Relaxed structures from a DFT study of the MnP-type NiSi(010) / C11b WSi2(110) junction

They can include metastable forms and reference structures, such as a clean host or a free molecule. Learned potentials proposed many of the starting structures, and made any amorphous part.

The stack (Ni70Si150W40), relaxed in r2SCAN under constraints:
260
Lattice="11.7824 0 0 1.2553 12.0588 0 0 0 35" pbc="T T F"
Si 10.072 0.249 6.5
Ni 6.308 0.54 6.5
Si 1.488 0.641 6.5
Ni 3.725 1.168 6.5
Si 5.611 2.66 6.5
Ni 1.846 2.952 6.5
Si 8.808 3.052 6.5
Ni 11.045 3.579 6.5
Si 1.149 5.072 6.5
Ni 9.167 5.364 6.5
Si 4.346 5.464 6.5
Ni 6.583 5.991 6.5
Si 8.469 7.484 6.5
Ni 4.705 7.776 6.5
Si 11.667 7.876 6.5
Ni 2.121 8.403 6.5
Si 4.007 9.896 6.5
Ni 12.025 10.187 6.5
Si 7.205 10.288 6.5
Ni 9.442 10.815 6.5
Ni 0.001 0.012 8.177
Si 8.019 0.304 8.177
Ni 9.905 1.796 8.177
Si 0.36 2.324 8.177
Ni 7.321 2.424 8.177
Si 3.557 2.716 8.177
Ni 5.443 4.208 8.177
Si 7.68 4.735 8.177
Ni 2.859 4.835 8.177
Si 10.878 5.127 8.177
Ni 0.981 6.62 8.177
Si 3.218 7.147 8.177
Ni 10.18 7.247 8.177
Si 6.416 7.539 8.177
Ni 8.302 9.032 8.177
Si 10.539 9.559 8.177
Ni 5.718 9.659 8.177
Si 1.954 9.951 8.177
Ni 3.84 11.444 8.177
Si 6.077 11.971 8.177
Si 10.072 0.249 9.853
Ni 6.308 0.54 9.853
Si 1.488 0.641 9.853
Ni 3.725 1.168 9.853
Si 5.611 2.66 9.853
Ni 1.846 2.952 9.853
Si 8.808 3.052 9.853
Ni 11.045 3.579 9.853
Si 1.149 5.072 9.853
Ni 9.167 5.364 9.853
Si 4.346 5.464 9.853
Ni 6.583 5.991 9.853
Si 8.469 7.484 9.853
Ni 4.705 7.776 9.853
Si 11.667 7.876 9.853
Ni 2.121 8.403 9.853
Si 4.007 9.896 9.853
Ni 12.025 10.187 9.853
Si 7.205 10.288 9.853
Ni 9.442 10.815 9.853
Ni 11.756 0.015 11.509
Si 8.01 0.3 11.544
Ni 9.888 1.788 11.54
Si 0.352 2.317 11.51
Ni 7.319 2.422 11.52
Si 3.569 2.728 11.523
Ni 5.45 4.213 11.541
Si 7.694 4.724 11.535
Ni 2.861 4.84 11.519
Si 10.891 5.126 11.521
Ni 0.978 6.611 11.521
Si 3.228 7.141 11.519
Ni 10.184 7.25 11.523
Si 6.43 7.548 11.518
Ni 8.309 9.041 11.526
Si 10.546 9.574 11.546
Ni 5.723 9.663 11.509
Si 1.925 9.955 11.518
Ni 3.823 11.45 11.547
Si 6.069 11.983 11.542
Si 3.961 9.826 13.131
Si 10.053 0.235 13.219
Ni 6.304 0.528 13.21
Si 1.435 0.687 13.17
Ni 3.718 1.213 13.206
Si 5.599 2.625 13.195
Ni 1.848 2.95 13.188
Si 8.807 3.017 13.229
Ni 11.066 3.556 13.183
Si 1.177 5.06 13.21
Ni 9.208 5.347 13.191
Si 4.351 5.498 13.2
Ni 6.605 6.013 13.202
Si 8.498 7.483 13.197
Ni 4.736 7.775 13.183
Si 11.666 7.86 13.198
Ni 2.102 8.372 13.158
Ni 12.032 10.177 13.237
Si 7.204 10.318 13.19
Ni 9.444 10.83 13.241
Ni 3.77 11.438 14.613
Ni 5.464 4.216 14.773
Si 7.697 4.745 14.79
Ni 5.692 9.714 14.791
Ni 11.777 0.005 14.863
Ni 9.886 1.759 14.893
Si 0.333 2.296 14.908
Ni 7.328 2.381 14.94
Si 10.924 5.006 14.929
Ni 0.979 6.581 14.877
Si 3.144 7.246 14.891
Ni 10.216 7.2 14.884
Si 6.469 7.603 14.857
Ni 8.333 9.038 14.864
Si 10.553 9.544 14.865
Si 2.081 9.902 14.937
Si 4.646 0.006 14.971
Si 3.406 2.727 14.988
Ni 2.972 4.946 14.956
Si 7.895 0.172 15.088
Si 1.677 0.437 16.393
Si 5.584 2.69 16.408
Si 1.202 5.001 16.43
Ni 9.252 5.265 16.384
Si 4.59 8.462 16.367
Ni 12.127 10.242 16.366
Si 7.149 10.33 16.394
Si 8.491 7.389 16.473
Si 11.767 7.962 16.454
Si 9.897 0.188 16.589
Ni 6.121 0.532 16.606
Si 8.808 2.98 16.611
Si 4.59 5.436 16.623
Ni 1.628 2.762 16.726
Ni 11.065 3.444 16.764
Ni 2.196 8.47 16.811
Ni 9.5 10.367 16.763
Ni 3.715 1.544 16.93
Ni 6.898 4.526 16.949
Ni 6.289 6.925 17.028
Si 12.598 11.676 18.545
Si 7.024 1.197 18.646
Si 0.286 2.156 18.638
Si 10.201 4.4 18.625
Si 2.546 9.822 18.64
Si 4.564 0.56 18.735
W 9.567 1.688 18.717
Si 2.77 2.763 18.744
Si 3.46 5.207 18.709
Si 11.036 6.719 18.73
Si 1.765 7.139 18.678
Si 6.724 8.361 18.75
Si 9.264 8.759 18.667
W 11.778 9.169 18.717
Si 4.979 10.265 18.712
W 2.033 0.175 18.792
W 5.262 3.217 18.827
Si 7.761 3.593 18.812
W 0.963 4.721 18.804
W 8.462 6.302 18.756
W 4.238 7.767 18.752
W 7.522 10.753 18.783
Si 9.997 11.345 18.754
Si 6.02 5.67 18.862
Si 10.776 1.958 20.94
Si 1.243 9.487 20.937
Si 3.263 0.449 20.998
W 5.77 0.948 20.99
Si 8.291 1.45 20.968
W 1.497 2.451 20.988
Si 3.998 2.953 21.008
Si 6.506 3.455 21.019
W 9.019 3.975 20.978
Si 11.513 4.457 20.985
Si 2.236 4.964 21.008
W 4.746 5.48 20.998
Si 7.274 5.988 21.01
Si 9.757 6.492 20.984
W 12.277 6.979 20.994
Si 2.994 7.493 20.974
Si 5.49 7.996 20.979
W 8.018 8.49 20.99
Si 10.539 8.99 20.965
W 3.747 9.991 21.006
Si 6.263 10.487 20.997
Si 8.777 10.996 21
W 11.282 11.498 20.96
Si 2.004 12.003 20.971
Si 10.043 11.249 23.249
W 1.996 0.195 23.262
Si 4.52 0.697 23.261
Si 7.01 1.199 23.261
W 9.523 1.704 23.251
Si 0.252 2.203 23.252
Si 2.739 2.704 23.259
W 5.259 3.215 23.269
Si 7.782 3.715 23.261
Si 10.264 4.215 23.265
W 0.995 4.718 23.263
Si 3.511 5.225 23.275
Si 6.001 5.727 23.269
W 8.524 6.224 23.266
Si 11.038 6.729 23.255
Si 1.739 7.235 23.259
W 4.258 7.729 23.266
Si 6.776 8.238 23.258
Si 9.264 8.74 23.261
W 11.777 9.245 23.259
Si 2.507 9.743 23.255
Si 4.995 10.245 23.261
W 7.518 10.75 23.264
Si 12.52 11.75 23.252
Si 3.243 0.447 25.529
W 5.761 0.95 25.529
Si 8.28 1.453 25.529
Si 10.764 1.955 25.529
W 1.5 2.457 25.529
Si 4.019 2.96 25.529
Si 6.502 3.462 25.529
W 9.021 3.965 25.529
Si 11.539 4.468 25.529
Si 2.241 4.969 25.529
W 4.759 5.472 25.529
Si 7.278 5.975 25.529
Si 9.762 6.477 25.529
W 12.28 6.98 25.529
Si 3.016 7.482 25.529
Si 5.5 7.984 25.529
W 8.019 8.487 25.529
Si 10.537 8.99 25.529
Si 1.239 9.491 25.529
W 3.757 9.994 25.529
Si 6.276 10.497 25.529
Si 8.76 10.999 25.529
W 11.278 11.502 25.529
Si 2.014 12.004 25.529
W 2.001 0.196 27.802
Si 4.52 0.699 27.802
Si 7.003 1.201 27.802
W 9.522 1.704 27.802
Si 0.258 2.207 27.802
Si 2.742 2.708 27.802
W 5.26 3.211 27.802
Si 7.779 3.714 27.802
Si 10.263 4.216 27.802
W 0.999 4.719 27.802
Si 3.518 5.221 27.802
Si 6.001 5.723 27.802
W 8.52 6.226 27.802
Si 11.038 6.729 27.802
Si 1.74 7.23 27.802
W 4.258 7.733 27.802
Si 6.777 8.236 27.802
Si 9.261 8.738 27.802
W 11.779 9.241 27.802
Si 2.515 9.743 27.802
Si 4.999 10.245 27.802
W 7.518 10.748 27.802
Si 10.036 11.251 27.802
Si 12.52 11.753 27.802

The stack (Ni71Si151W40), relaxed in r2SCAN under constraints:
262
Lattice="11.7824 0 0 1.2553 12.0588 0 0 0 35" pbc="T T F"
Si 10.072 0.249 6.5
Ni 6.308 0.54 6.5
Si 1.488 0.641 6.5
Ni 3.725 1.168 6.5
Si 5.611 2.66 6.5
Ni 1.846 2.952 6.5
Si 8.808 3.052 6.5
Ni 11.045 3.579 6.5
Si 1.149 5.072 6.5
Ni 9.167 5.364 6.5
Si 4.346 5.464 6.5
Ni 6.583 5.991 6.5
Si 8.469 7.484 6.5
Ni 4.705 7.776 6.5
Si 11.667 7.876 6.5
Ni 2.121 8.403 6.5
Si 4.007 9.896 6.5
Ni 12.025 10.187 6.5
Si 7.205 10.288 6.5
Ni 9.442 10.815 6.5
Ni 0.001 0.012 8.177
Si 8.019 0.304 8.177
Ni 9.905 1.796 8.177
Si 0.36 2.324 8.177
Ni 7.321 2.424 8.177
Si 3.557 2.716 8.177
Ni 5.443 4.208 8.177
Si 7.68 4.735 8.177
Ni 2.859 4.835 8.177
Si 10.878 5.127 8.177
Ni 0.981 6.62 8.177
Si 3.218 7.147 8.177
Ni 10.18 7.247 8.177
Si 6.416 7.539 8.177
Ni 8.302 9.032 8.177
Si 10.539 9.559 8.177
Ni 5.718 9.659 8.177
Si 1.954 9.951 8.177
Ni 3.84 11.444 8.177
Si 6.077 11.971 8.177
Si 10.072 0.249 9.853
Ni 6.308 0.54 9.853
Si 1.488 0.641 9.853
Ni 3.725 1.168 9.853
Si 5.611 2.66 9.853
Ni 1.846 2.952 9.853
Si 8.808 3.052 9.853
Ni 11.045 3.579 9.853
Si 1.149 5.072 9.853
Ni 9.167 5.364 9.853
Si 4.346 5.464 9.853
Ni 6.583 5.991 9.853
Si 8.469 7.484 9.853
Ni 4.705 7.776 9.853
Si 11.667 7.876 9.853
Ni 2.121 8.403 9.853
Si 4.007 9.896 9.853
Ni 12.025 10.187 9.853
Si 7.205 10.288 9.853
Ni 9.442 10.815 9.853
Ni 0.012 0.023 11.526
Si 8.033 0.306 11.515
Ni 9.919 1.793 11.526
Si 0.386 2.336 11.536
Ni 7.337 2.429 11.524
Si 3.582 2.732 11.52
Ni 5.446 4.226 11.536
Si 7.667 4.749 11.534
Ni 2.869 4.843 11.534
Si 10.883 5.125 11.515
Ni 0.974 6.622 11.542
Si 3.21 7.15 11.53
Ni 10.151 7.236 11.507
Si 6.388 7.521 11.549
Ni 8.268 9.024 11.53
Si 10.513 9.534 11.497
Ni 5.702 9.653 11.513
Si 1.959 9.953 11.537
Ni 3.848 11.448 11.541
Si 6.093 11.964 11.536
Si 10.084 0.23 13.208
Ni 6.363 0.523 13.191
Si 1.534 0.691 13.185
Ni 3.785 1.219 13.209
Si 5.693 2.669 13.204
Ni 1.908 2.983 13.214
Si 8.838 3.029 13.208
Ni 11.065 3.574 13.197
Si 1.146 5.046 13.178
Ni 9.168 5.36 13.154
Si 8.391 7.469 13.184
Ni 4.675 7.758 13.203
Si 11.601 7.876 13.178
Ni 2.097 8.409 13.221
Si 3.986 9.86 13.205
Ni 11.992 10.159 13.158
Si 7.172 10.275 13.218
Ni 9.451 10.796 13.168
Si 4.32 5.455 13.262
Ni 6.558 6.016 13.289
Ni 0.965 6.627 14.747
Si 0.309 2.308 14.838
Si 7.746 4.756 14.845
Ni 10.058 7.183 14.801
Ni 8.254 9.026 14.834
Ni 3.906 11.484 14.753
Si 6.121 12.03 14.824
Ni 0.111 0.052 14.85
Si 8.084 0.145 14.946
Ni 9.906 1.711 14.95
Ni 7.416 2.353 14.895
Si 3.75 2.772 14.885
Ni 5.536 4.205 14.889
Si 10.896 5.066 14.922
Si 10.487 9.484 14.883
Ni 2.842 4.877 14.999
Si 3.161 7.225 14.968
Ni 5.692 9.704 14.962
Si 1.528 9.849 14.995
Si 6.219 7.516 15.101
Si 3.795 9.926 16.339
Si 10.184 0.003 16.43
Ni 6.434 0.417 16.412
Si 1.816 3.204 16.369
Si 4.569 5.558 16.438
Si 11.509 7.55 16.423
Si 1.777 0.689 16.525
Si 8.888 3.15 16.487
Ni 9.24 5.431 16.465
Si 8.167 7.394 16.549
Si 5.803 2.588 16.609
Si 7.26 10.128 16.644
Si 1.044 5.452 16.693
Ni 1.992 8.44 16.727
Ni 9.474 10.613 16.724
Ni 11.214 3.641 16.804
Ni 4.429 7.807 16.79
Ni 11.659 9.676 16.875
Ni 6.797 4.829 17.029
Ni 5.367 11.555 16.966
Ni 3.593 1.936 17.054
Ni 1.785 11.024 17.088
Si 9.744 6.642 18.556
Si 10.726 2.132 18.708
Si 3.011 7.616 18.726
Si 8.673 11.392 18.686
Si 0.668 0.289 18.838
W 5.68 1.205 18.831
Si 8.255 1.646 18.799
W 1.456 2.695 18.824
Si 3.95 3.313 18.808
W 8.99 4.094 18.794
Si 11.47 4.694 18.832
Si 2.279 5.191 18.812
Si 7.216 6.269 18.77
W 12.268 7.123 18.765
Si 5.509 8.202 18.771
W 8.011 8.712 18.766
Si 10.475 9.189 18.754
Si 1.239 9.633 18.818
W 3.754 10.14 18.839
Si 6.223 10.603 18.849
W 11.218 11.748 18.827
Si 3.233 0.594 18.875
Si 6.497 3.601 18.862
W 4.745 5.723 18.862
Si 11.981 2.429 21.046
Si 2.711 2.927 21.044
Si 10.228 4.426 21.04
W 0.967 4.935 21.039
W 8.495 6.437 21.009
Si 11 6.94 21.007
Si 1.724 7.445 21.046
W 4.231 7.949 21.043
Si 6.757 8.447 21.032
Si 9.231 8.957 21.014
W 11.747 9.442 21.026
Si 2.475 9.958 21.042
W 7.486 10.966 21.039
Si 9.984 11.454 21.03
W 1.959 0.417 21.05
Si 4.481 0.917 21.062
Si 6.971 1.413 21.058
W 9.487 1.915 21.068
W 5.226 3.424 21.062
Si 7.753 3.925 21.052
Si 3.488 5.439 21.071
Si 5.999 5.936 21.055
Si 4.972 10.457 21.064
Si 12.483 11.957 21.051
Si 0.723 0.157 23.329
Si 3.211 0.66 23.329
W 5.731 1.161 23.324
Si 8.25 1.662 23.319
Si 10.732 2.166 23.326
W 1.466 2.67 23.318
Si 3.984 3.172 23.329
Si 6.474 3.676 23.328
W 8.99 4.184 23.321
Si 11.505 4.681 23.321
Si 2.207 5.181 23.326
W 4.731 5.683 23.321
Si 7.255 6.188 23.308
Si 9.731 6.69 23.308
W 12.247 7.19 23.307
Si 2.985 7.695 23.319
Si 5.472 8.196 23.315
W 7.99 8.697 23.308
Si 10.503 9.197 23.313
Si 1.206 9.701 23.317
W 3.724 10.21 23.319
Si 6.248 10.709 23.319
Si 8.729 11.209 23.323
W 11.247 11.706 23.314
W 1.97 0.407 25.587
Si 4.489 0.91 25.587
Si 6.972 1.412 25.587
W 9.491 1.914 25.587
Si 12.01 2.417 25.587
Si 2.711 2.919 25.587
W 5.23 3.422 25.587
Si 7.748 3.924 25.587
Si 10.232 4.426 25.587
W 0.968 4.929 25.587
Si 3.487 5.432 25.587
Si 5.97 5.934 25.587
W 8.489 6.436 25.587
Si 11.008 6.939 25.587
Si 1.709 7.441 25.587
W 4.227 7.944 25.587
Si 6.746 8.447 25.587
Si 9.23 8.948 25.587
W 11.748 9.451 25.587
Si 2.485 9.954 25.587
Si 4.968 10.456 25.587
W 7.487 10.958 25.587
Si 10.005 11.461 25.587
Si 12.489 11.963 25.587
Si 0.728 0.156 27.86
Si 3.212 0.658 27.86
W 5.731 1.161 27.86
Si 8.249 1.663 27.86
Si 10.733 2.165 27.86
W 1.469 2.668 27.86
Si 3.988 3.171 27.86
Si 6.471 3.673 27.86
W 8.99 4.175 27.86
Si 11.509 4.678 27.86
Si 2.21 5.18 27.86
W 4.728 5.683 27.86
Si 7.247 6.186 27.86
Si 9.731 6.687 27.86
W 12.249 7.19 27.86
Si 2.986 7.693 27.86
Si 5.469 8.195 27.86
W 7.988 8.697 27.86
Si 10.507 9.2 27.86
Si 1.208 9.702 27.86
W 3.726 10.205 27.86
Si 6.245 10.708 27.86
Si 8.729 11.209 27.86
W 11.247 11.712 27.86

The stack (Ni71Si151W40), relaxed in r2SCAN under constraints:
262
Lattice="11.7824 0 0 1.2553 12.0588 0 0 0 35" pbc="T T F"
Si 10.072 0.249 6.5
Ni 6.308 0.54 6.5
Si 1.488 0.641 6.5
Ni 3.725 1.168 6.5
Si 5.611 2.66 6.5
Ni 1.846 2.952 6.5
Si 8.808 3.052 6.5
Ni 11.045 3.579 6.5
Si 1.149 5.072 6.5
Ni 9.167 5.364 6.5
Si 4.346 5.464 6.5
Ni 6.583 5.991 6.5
Si 8.469 7.484 6.5
Ni 4.705 7.776 6.5
Si 11.667 7.876 6.5
Ni 2.121 8.403 6.5
Si 4.007 9.896 6.5
Ni 12.025 10.187 6.5
Si 7.205 10.288 6.5
Ni 9.442 10.815 6.5
Ni 0.001 0.012 8.177
Si 8.019 0.304 8.177
Ni 9.905 1.796 8.177
Si 0.36 2.324 8.177
Ni 7.321 2.424 8.177
Si 3.557 2.716 8.177
Ni 5.443 4.208 8.177
Si 7.68 4.735 8.177
Ni 2.859 4.835 8.177
Si 10.878 5.127 8.177
Ni 0.981 6.62 8.177
Si 3.218 7.147 8.177
Ni 10.18 7.247 8.177
Si 6.416 7.539 8.177
Ni 8.302 9.032 8.177
Si 10.539 9.559 8.177
Ni 5.718 9.659 8.177
Si 1.954 9.951 8.177
Ni 3.84 11.444 8.177
Si 6.077 11.971 8.177
Si 10.072 0.249 9.853
Ni 6.308 0.54 9.853
Si 1.488 0.641 9.853
Ni 3.725 1.168 9.853
Si 5.611 2.66 9.853
Ni 1.846 2.952 9.853
Si 8.808 3.052 9.853
Ni 11.045 3.579 9.853
Si 1.149 5.072 9.853
Ni 9.167 5.364 9.853
Si 4.346 5.464 9.853
Ni 6.583 5.991 9.853
Si 8.469 7.484 9.853
Ni 4.705 7.776 9.853
Si 11.667 7.876 9.853
Ni 2.121 8.403 9.853
Si 4.007 9.896 9.853
Ni 12.025 10.187 9.853
Si 7.205 10.288 9.853
Ni 9.442 10.815 9.853
Ni 0.011 0.022 11.526
Si 8.033 0.306 11.514
Ni 9.919 1.792 11.527
Si 0.386 2.335 11.536
Ni 7.337 2.428 11.524
Si 3.581 2.732 11.519
Ni 5.445 4.226 11.536
Si 7.666 4.747 11.532
Ni 2.868 4.843 11.534
Si 10.884 5.124 11.514
Ni 0.974 6.621 11.542
Si 3.21 7.15 11.529
Ni 10.151 7.235 11.506
Si 6.388 7.522 11.548
Ni 8.268 9.024 11.53
Si 10.513 9.532 11.496
Ni 5.701 9.653 11.512
Si 1.959 9.952 11.536
Ni 3.847 11.448 11.54
Si 6.093 11.964 11.535
Si 10.085 0.23 13.208
Ni 6.363 0.523 13.191
Si 1.532 0.688 13.185
Ni 3.782 1.216 13.206
Si 5.69 2.667 13.2
Ni 1.907 2.981 13.215
Si 8.838 3.029 13.208
Ni 11.065 3.572 13.197
Si 1.146 5.044 13.179
Ni 9.169 5.359 13.15
Si 8.39 7.467 13.182
Ni 4.675 7.76 13.202
Si 11.601 7.874 13.179
Ni 2.097 8.408 13.221
Si 3.984 9.861 13.207
Ni 11.992 10.158 13.156
Si 7.172 10.278 13.215
Ni 9.452 10.796 13.166
Si 4.319 5.455 13.261
Ni 6.557 6.015 13.285
Ni 0.967 6.625 14.748
Si 0.31 2.305 14.838
Si 7.744 4.76 14.841
Ni 10.055 7.18 14.801
Ni 8.255 9.028 14.828
Ni 3.903 11.485 14.76
Si 6.118 12.03 14.823
Ni 0.108 0.048 14.851
Si 8.086 0.144 14.944
Ni 7.413 2.351 14.891
Si 3.751 2.767 14.883
Ni 5.535 4.201 14.885
Si 10.893 5.063 14.923
Si 10.488 9.48 14.878
Ni 9.906 1.712 14.952
Ni 2.844 4.873 14.997
Si 3.163 7.22 14.966
Ni 5.692 9.706 14.957
Si 1.528 9.843 14.994
Si 6.215 7.517 15.098
Si 3.799 9.915 16.336
Ni 6.434 0.411 16.408
Si 1.821 3.2 16.369
Si 4.579 5.552 16.434
Si 11.505 7.542 16.425
Si 11.44 12.057 16.43
Si 1.765 0.691 16.531
Si 8.877 3.149 16.484
Ni 9.235 5.43 16.466
Si 8.162 7.392 16.541
Si 5.804 2.579 16.612
Si 7.264 10.119 16.642
Si 1.039 5.443 16.689
Ni 1.992 8.431 16.73
Ni 9.476 10.608 16.717
Ni 11.21 3.628 16.798
Ni 4.428 7.796 16.793
Ni 11.66 9.67 16.869
Ni 3.597 1.92 17.047
Ni 6.805 4.793 17.03
Ni 5.372 11.539 16.966
Ni 1.79 11.01 17.083
Si 9.747 6.627 18.556
Si 10.727 2.115 18.707
Si 3.013 7.597 18.725
Si 8.676 11.372 18.688
Si 0.67 0.268 18.839
W 5.683 1.184 18.831
Si 8.256 1.627 18.798
W 1.458 2.674 18.819
Si 3.954 3.293 18.805
W 8.992 4.075 18.793
Si 11.472 4.675 18.83
Si 2.282 5.17 18.811
Si 7.221 6.249 18.762
W 12.273 7.101 18.764
Si 5.512 8.183 18.772
W 8.012 8.695 18.766
Si 10.478 9.171 18.751
Si 1.24 9.616 18.813
W 3.756 10.12 18.836
Si 6.225 10.584 18.848
W 11.22 11.729 18.825
Si 3.236 0.576 18.872
Si 6.5 3.578 18.866
W 4.748 5.704 18.861
W 1.961 0.399 21.049
Si 11.984 2.411 21.045
Si 2.714 2.909 21.042
Si 10.231 4.408 21.04
W 0.97 4.916 21.038
W 8.498 6.419 21.007
Si 11.003 6.921 21.006
Si 1.727 7.427 21.045
W 4.234 7.931 21.043
Si 6.76 8.429 21.032
Si 9.234 8.939 21.014
W 11.75 9.424 21.025
Si 2.478 9.939 21.04
W 7.488 10.947 21.039
Si 9.986 11.436 21.03
Si 4.483 0.899 21.061
Si 6.974 1.394 21.058
W 9.489 1.898 21.068
W 5.229 3.406 21.061
Si 7.755 3.907 21.053
Si 3.49 5.421 21.071
Si 6.002 5.918 21.054
Si 4.974 10.439 21.063
Si 12.485 11.939 21.051
Si 0.725 0.141 23.329
Si 3.213 0.644 23.33
W 5.734 1.145 23.325
Si 8.252 1.646 23.32
Si 10.734 2.15 23.327
W 1.468 2.654 23.318
Si 3.986 3.156 23.33
Si 6.476 3.659 23.329
W 8.992 4.167 23.321
Si 11.508 4.665 23.321
Si 2.21 5.165 23.327
W 4.733 5.667 23.321
Si 7.258 6.172 23.308
Si 9.734 6.673 23.308
W 12.249 7.173 23.308
Si 2.987 7.679 23.32
Si 5.474 8.179 23.315
W 7.992 8.68 23.308
Si 10.506 9.181 23.313
Si 1.208 9.684 23.318
W 3.727 10.193 23.319
Si 6.25 10.693 23.319
Si 8.732 11.192 23.323
W 11.249 11.689 23.315
W 1.972 0.392 25.588
Si 4.49 0.895 25.588
Si 6.974 1.397 25.588
W 9.493 1.899 25.588
Si 12.011 2.402 25.588
Si 2.713 2.904 25.588
W 5.231 3.407 25.588
Si 7.75 3.91 25.588
Si 10.233 4.411 25.588
W 0.97 4.914 25.588
Si 3.488 5.417 25.588
Si 5.972 5.919 25.588
W 8.491 6.422 25.588
Si 11.009 6.924 25.588
Si 1.71 7.426 25.588
W 4.229 7.929 25.588
Si 6.748 8.432 25.588
Si 9.231 8.933 25.588
W 11.75 9.436 25.588
Si 2.486 9.939 25.588
Si 4.97 10.441 25.588
W 7.488 10.944 25.588
Si 10.007 11.446 25.588
Si 12.491 11.948 25.588
Si 0.73 0.141 27.861
Si 3.214 0.643 27.861
W 5.732 1.146 27.861
Si 8.251 1.649 27.861
Si 10.734 2.15 27.861
W 1.471 2.653 27.861
Si 3.989 3.156 27.861
Si 6.473 3.658 27.861
W 8.992 4.16 27.861
Si 11.51 4.663 27.861
Si 2.211 5.165 27.861
W 4.73 5.668 27.861
Si 7.249 6.171 27.861
Si 9.732 6.672 27.861
W 12.251 7.175 27.861
Si 2.987 7.678 27.861
Si 5.471 8.18 27.861
W 7.99 8.683 27.861
Si 10.508 9.185 27.861
Si 1.209 9.687 27.861
W 3.728 10.19 27.861
Si 6.247 10.693 27.861
Si 8.73 11.195 27.861
W 11.249 11.697 27.861
